Relaxed structures from a DFT study of these cases:
- the reaction Zr(CH3)2* + F* + CH4(g) → Zr(CH3)3* + HF(g) at a top Zr atom (originally bonded to already come out onto the surface, 6.4 Å from its site, and has 6 F) on fluorinated monoclinic ZrO2(-111), with 18.0 F per nm²
- the reaction Zr(CH3)3* + F* → Zr vacancy + ZrF(CH3)3(g) at a top Zr atom (originally bonded to already come out onto the surface, 6.4 Å from its site, and has 6 F) on fluorinated monoclinic ZrO2(-111), with 18.0 F per nm²
- the reaction Zr* + 4 F* → Zr vacancy + ZrF4(g) at a top Zr atom (originally bonded to already come out onto the surface, 6.4 Å from its site, and has 6 F) on fluorinated monoclinic ZrO2(-111), with 18.0 F per nm²
- the reaction Zr* + 4 F* + 3 CH4(g) → Zr vacancy + ZrF(CH3)3(g) + 3 HF(g) at a top Zr atom (originally bonded to already come out onto the surface, 6.4 Å from its site, and has 6 F) on fluorinated monoclinic ZrO2(-111), with 18.0 F per nm²
- a top Zr atom (originally bonded to already come out onto the surface, 6.4 Å from its site, and has 6 F) carrying 2 CH3 (the surface has 2 F fewer) on fluorinated monoclinic ZrO2(-111), with 18.0 F per nm²
- a top Zr atom (originally bonded to already come out onto the surface, 6.4 Å from its site, and has 6 F) carrying 3 CH3 (the surface has 3 F fewer) on fluorinated monoclinic ZrO2(-111), with 18.0 F per nm²

They can include metastable forms and reference structures, such as a clean host or a free molecule. Learned potentials proposed many of the starting structures, and made any amorphous part.

A slab (C3F45H9O48Zr36), relaxed in r2SCAN+rVV10 with the first 48 atoms held:
141
Lattice="11.9703 0 0 -4.9808 11.1149 0 0 0 30" pbc="T T F"
F 9.416 1.998 6.005
F 3.769 5.708 6.004
F -1.879 9.416 6
F 6.556 1.361 6.582
F 0.907 5.067 6.582
F 7.224 8.771 6.582
F 2.499 2.951 6.812
F 8.819 6.657 6.812
F 3.168 10.36 6.813
F -0.054 2.424 6.918
F 6.268 6.127 6.92
F 0.618 9.832 6.919
F 1.662 0.015 7.116
F 7.983 3.722 7.116
F 2.332 7.427 7.116
F 10.669 0.321 7.457
F 5.018 4.027 7.457
F -0.633 7.733 7.457
Zr 9.733 2.516 7.792
Zr 4.082 6.221 7.793
Zr -1.568 9.925 7.79
O 4.276 0.652 7.855
O -1.375 4.358 7.854
O 4.945 8.062 7.856
Zr 6.382 0.217 8.083
Zr 0.73 3.923 8.081
Zr 7.05 7.628 8.082
Zr 3.832 2.529 8.253
Zr -1.818 6.235 8.253
Zr 4.502 9.94 8.254
F 8.421 0.907 8.529
F 2.77 4.612 8.528
F -2.88 8.319 8.529
Zr 0.496 0.382 8.725
Zr 6.815 4.087 8.724
Zr 1.165 7.793 8.724
F 1.828 2.098 8.913
F 8.149 5.802 8.914
F 2.499 9.507 8.915
O 5.924 2.207 8.965
O 0.273 5.912 8.964
O 6.593 9.617 8.966
O -0.662 2.122 9.224
O 5.658 5.827 9.225
O 0.008 9.533 9.225
O 8.57 3.279 9.473
O 2.92 6.984 9.473
O -2.73 10.69 9.473
O 3.832 2.949 10.209
O -1.815 6.651 10.203
O 4.533 10.408 10.19
O 6.657 0.246 10.507
O 0.977 3.877 10.52
O 7.359 7.629 10.553
O 0.238 0.306 10.827
O 6.563 4.005 10.814
O 0.874 7.722 10.831
Zr 5.555 2.021 11.097
Zr -0.082 5.72 11.141
Zr 6.216 9.415 11.125
O 4.942 7.849 11.225
O 4.245 0.477 11.322
Zr -0.264 2.336 11.315
Zr 6.029 6.057 11.349
Zr 0.396 9.77 11.347
O -1.4 4.14 11.375
Zr 8.621 3.539 11.489
Zr 2.956 7.232 11.547
Zr -2.684 10.987 11.539
O 9.741 1.738 11.627
O 4.096 5.423 11.57
O -1.576 9.161 11.61
Zr 8.425 0.15 11.755
Zr 2.757 3.897 11.821
Zr -2.854 7.572 11.774
O 2.455 9.33 12.007
O 8.094 5.562 12.138
O 1.771 1.887 12.164
O 1.695 5.671 12.165
O 7.326 1.998 12.333
O -3.969 9.405 12.353
O 4.579 2.993 12.664
O -1.19 6.61 12.688
O 5.118 10.259 12.652
F -0.223 2.672 13.405
O 5.979 6.291 13.448
O 0.52 10.165 13.385
O 3.484 7.609 13.571
F 8.852 3.675 13.728
O 2.711 0.008 13.755
O 8.116 0.027 13.942
O -3.254 7.468 13.922
O 2.475 3.7 13.962
F 0.775 7.676 13.998
O 0.138 0.163 14.093
Zr 2.231 9.168 14.136
Zr 7.712 5.556 14.226
Zr 1.437 1.727 14.336
F 0.137 5.151 14.314
Zr -3.539 9.507 14.538
Zr 7.626 2.014 14.65
Zr 4.611 3.296 14.586
F 6.268 8.805 14.562
Zr 5.246 10.776 14.615
O 6.588 3.852 14.671
Zr -1.121 6.99 14.658
O 5.678 1.45 14.786
F 9.786 1.622 14.914
O -1.523 8.965 15.019
Zr 4.754 7.022 15.147
Zr -0.549 10.88 15.072
O 4.025 5.122 15.353
F -2.464 5.584 15.416
F 3.951 9.275 15.429
F 3.338 1.852 15.47
Zr 1.809 5.131 15.538
F 0.894 3.03 15.797
F 6.759 6.355 15.82
F 2.537 7.078 15.773
F 1.212 9.817 15.788
F 1.638 0.136 16.002
F 0.105 6.476 16.248
F -3.949 8.902 16.413
F 7.794 1.926 16.539
F 6.014 10.674 16.494
F 4.899 7.537 16.975
F -0.763 10.921 16.966
F 2.031 4.691 17.342
Zr -4.321 10.437 18.048
H 1.256 2.066 18.271
H 2.732 1.115 18.531
C 1.657 1.159 18.738
H -2.222 8.786 18.741
H 10.242 0.297 19.142
H 8.253 7.915 19.143
H 5.208 9.642 19.082
C -3.226 8.892 19.174
C 5.848 10.502 19.311
H 1.516 1.25 19.821
H -3.111 9.19 20.222
H 6.117 10.458 20.371

A slab (C3F45H9O48Zr36), relaxed in r2SCAN+rVV10 with the first 48 atoms held:
141
Lattice="11.9703 0 0 -4.9808 11.1149 0 0 0 30" pbc="T T F"
F 9.416 1.998 6.005
F 3.769 5.708 6.004
F -1.879 9.416 6
F 6.556 1.361 6.582
F 0.907 5.067 6.582
F 7.224 8.771 6.582
F 2.499 2.951 6.812
F 8.819 6.657 6.812
F 3.168 10.36 6.813
F -0.054 2.424 6.918
F 6.268 6.127 6.92
F 0.618 9.832 6.919
F 1.662 0.015 7.116
F 7.983 3.722 7.116
F 2.332 7.427 7.116
F 10.669 0.321 7.457
F 5.018 4.027 7.457
F -0.633 7.733 7.457
Zr 9.733 2.516 7.792
Zr 4.082 6.221 7.793
Zr -1.568 9.925 7.79
O 4.276 0.652 7.855
O -1.375 4.358 7.854
O 4.945 8.062 7.856
Zr 6.382 0.217 8.083
Zr 0.73 3.923 8.081
Zr 7.05 7.628 8.082
Zr 3.832 2.529 8.253
Zr -1.818 6.235 8.253
Zr 4.502 9.94 8.254
F 8.421 0.907 8.529
F 2.77 4.612 8.528
F -2.88 8.319 8.529
Zr 0.496 0.382 8.725
Zr 6.815 4.087 8.724
Zr 1.165 7.793 8.724
F 1.828 2.098 8.913
F 8.149 5.802 8.914
F 2.499 9.507 8.915
O 5.924 2.207 8.965
O 0.273 5.912 8.964
O 6.593 9.617 8.966
O -0.662 2.122 9.224
O 5.658 5.827 9.225
O 0.008 9.533 9.225
O 8.57 3.279 9.473
O 2.92 6.984 9.473
O -2.73 10.69 9.473
O 3.836 2.938 10.217
O -1.802 6.66 10.198
O 4.527 10.401 10.19
O 1.015 3.923 10.548
O 7.337 7.63 10.538
O 6.657 0.251 10.557
O 0.235 0.315 10.814
O 6.551 4.001 10.825
O 0.893 7.702 10.841
Zr 6.198 9.433 11.136
Zr 5.543 2.044 11.172
Zr -0.085 5.732 11.159
O 4.915 7.861 11.248
O 4.244 0.459 11.349
Zr -0.265 2.358 11.284
O -1.397 4.158 11.315
Zr 6.038 6.072 11.355
Zr 0.407 9.772 11.351
Zr 8.615 3.554 11.485
Zr 2.964 7.244 11.535
Zr -2.683 10.977 11.518
O 9.755 1.757 11.601
O 4.085 5.429 11.586
O -1.576 9.16 11.609
Zr 8.454 0.16 11.778
Zr 2.811 3.85 11.834
Zr -2.857 7.559 11.759
O 2.475 9.311 12.031
O 1.748 1.873 12.142
O 8.089 5.577 12.095
O -3.976 9.414 12.306
O 7.359 2.012 12.376
O 1.687 5.669 12.367
O 4.51 2.91 12.724
O -1.178 6.617 12.671
O 5.178 10.299 12.681
F -0.212 2.753 13.364
O 6.061 6.464 13.416
O 0.501 10.088 13.401
O 3.353 7.496 13.622
F 8.921 3.782 13.651
O 2.635 0.01 13.821
O 8.089 0.018 13.889
O -3.274 7.454 13.906
O 2.419 3.719 13.963
F 0.823 7.569 14.053
Zr 7.68 5.51 14.212
Zr 2.238 9.22 14.167
O 0.202 0.152 14.291
Zr 1.422 1.804 14.292
O 6.531 3.826 14.394
F 0.004 5.19 14.486
Zr -3.555 9.47 14.475
F 5.61 1.37 14.576
Zr 7.716 2.07 14.649
Zr 1.995 5.735 14.711
Zr -1.217 6.981 14.7
F 6.349 8.823 14.722
Zr 5.239 10.96 14.702
Zr 4.529 3.437 14.794
O 9.748 1.726 14.868
O -1.54 8.979 14.938
O 4.098 5.373 15.028
Zr -0.62 10.79 15.079
Zr 4.889 7.218 15.163
F 3.237 1.762 15.41
F 4.037 9.326 15.377
F 9.418 5.631 15.465
F 6.757 6.311 15.833
F 1.148 9.811 15.797
F 0.368 2.246 15.948
F 2.613 7.381 15.865
F 8.448 3.384 16.217
F 7.515 1.03 16.27
F 1.871 4.774 16.348
F -0.137 6.954 16.309
F -3.682 9.73 16.371
F 5.123 3.084 16.579
H 6.263 10.185 16.779
Zr 10.147 2.379 16.926
F -0.939 10.915 16.936
F 4.995 7.588 17.021
C 5.665 11.071 17.044
H -0.244 4.744 17.17
H 4.814 10.68 17.607
H 11.339 0.392 17.784
C -0.764 4.058 17.834
H -1.511 4.617 18.412
H -0.02 3.667 18.54
H 8.393 1.086 18.737
C 9.141 1.877 18.817
H 8.626 2.801 19.112
H 9.846 1.621 19.615

A slab (C3F45H9O48Zr36), relaxed in r2SCAN+rVV10 with the first 48 atoms held:
141
Lattice="11.9703 0 0 -4.9808 11.1149 0 0 0 30" pbc="T T F"
F 9.416 1.998 6.005
F 3.769 5.708 6.004
F -1.879 9.416 6
F 6.556 1.361 6.582
F 0.907 5.067 6.582
F 7.224 8.771 6.582
F 2.499 2.951 6.812
F 8.819 6.657 6.812
F 3.168 10.36 6.813
F -0.054 2.424 6.918
F 6.268 6.127 6.92
F 0.618 9.832 6.919
F 1.662 0.015 7.116
F 7.983 3.722 7.116
F 2.332 7.427 7.116
F 10.669 0.321 7.457
F 5.018 4.027 7.457
F -0.633 7.733 7.457
Zr 9.733 2.516 7.792
Zr 4.082 6.221 7.793
Zr -1.568 9.925 7.79
O 4.276 0.652 7.855
O -1.375 4.358 7.854
O 4.945 8.062 7.856
Zr 6.382 0.217 8.083
Zr 0.73 3.923 8.081
Zr 7.05 7.628 8.082
Zr 3.832 2.529 8.253
Zr -1.818 6.235 8.253
Zr 4.502 9.94 8.254
F 8.421 0.907 8.529
F 2.77 4.612 8.528
F -2.88 8.319 8.529
Zr 0.496 0.382 8.725
Zr 6.815 4.087 8.724
Zr 1.165 7.793 8.724
F 1.828 2.098 8.913
F 8.149 5.802 8.914
F 2.499 9.507 8.915
O 5.924 2.207 8.965
O 0.273 5.912 8.964
O 6.593 9.617 8.966
O -0.662 2.122 9.224
O 5.658 5.827 9.225
O 0.008 9.533 9.225
O 8.57 3.279 9.473
O 2.92 6.984 9.473
O -2.73 10.69 9.473
O 3.832 2.941 10.222
O -1.801 6.653 10.196
O 4.526 10.403 10.189
O 1.016 3.915 10.548
O 7.338 7.628 10.527
O 6.649 0.262 10.551
O 0.236 0.314 10.814
O 6.55 4 10.824
O 0.889 7.7 10.839
Zr -0.064 5.722 11.147
Zr 6.193 9.433 11.135
Zr 5.533 2.049 11.174
O 4.922 7.859 11.237
Zr -0.266 2.353 11.284
O -1.39 4.159 11.334
Zr 0.406 9.772 11.346
O 4.24 0.458 11.357
Zr 6.035 6.067 11.352
Zr 8.617 3.554 11.483
Zr 2.963 7.243 11.547
Zr -2.685 10.969 11.518
O 9.746 1.759 11.584
O 4.09 5.427 11.586
O -1.58 9.155 11.605
Zr -2.873 7.56 11.738
Zr 8.447 0.166 11.771
Zr 2.805 3.861 11.855
O 2.465 9.325 12.008
O 8.09 5.575 12.095
O 1.753 1.862 12.152
O -3.982 9.405 12.306
O 7.354 2.017 12.379
O 1.698 5.669 12.351
O 4.5 2.916 12.738
O -1.182 6.626 12.655
O 5.183 10.32 12.68
F -0.247 2.657 13.367
O 6.057 6.435 13.42
O 0.499 10.087 13.398
O 3.427 7.586 13.591
F 8.918 3.777 13.658
O -2.337 11.084 13.835
O 8.085 0.019 13.882
O -3.262 7.439 13.888
O 2.377 3.705 13.987
F 0.852 7.559 13.971
Zr 7.681 5.504 14.22
Zr 2.254 9.222 14.153
O 0.219 0.106 14.336
Zr 1.425 1.777 14.294
F -0.032 5.085 14.335
O 6.523 3.824 14.414
Zr -3.547 9.435 14.488
F 5.61 1.365 14.593
Zr 7.715 2.069 14.648
Zr -1.182 6.957 14.626
F 6.335 8.803 14.7
Zr 5.242 10.944 14.701
Zr 4.511 3.445 14.803
O 9.742 1.706 14.885
Zr 1.881 5.673 14.87
O 4.029 5.373 15.024
O -1.504 8.925 14.968
Zr 4.867 7.208 15.14
Zr -0.608 10.774 15.071
F 3.246 1.744 15.403
F 4.029 9.347 15.41
F -2.512 5.652 15.463
F 6.755 6.311 15.828
F 2.623 7.378 15.837
F 1.15 9.783 15.794
F 0.365 2.231 15.935
F 0.165 6.685 16.112
F 8.463 3.393 16.216
F 7.512 1.041 16.277
F 1.875 4.618 16.439
F -3.695 9.583 16.391
F 5.089 3.106 16.596
H 6.312 10.219 16.763
F -0.953 10.884 16.928
Zr 10.113 2.328 16.958
F 4.968 7.565 17.005
C 5.677 11.066 17.068
H -0.382 4.732 17.286
H 4.85 10.618 17.623
H 11.335 0.388 17.822
C -0.715 3.923 17.936
H 0.18 3.522 18.426
H 8.349 0.986 18.741
H -1.369 4.339 18.711
C 9.056 1.812 18.819
H 8.491 2.718 19.078
H 9.751 1.612 19.642
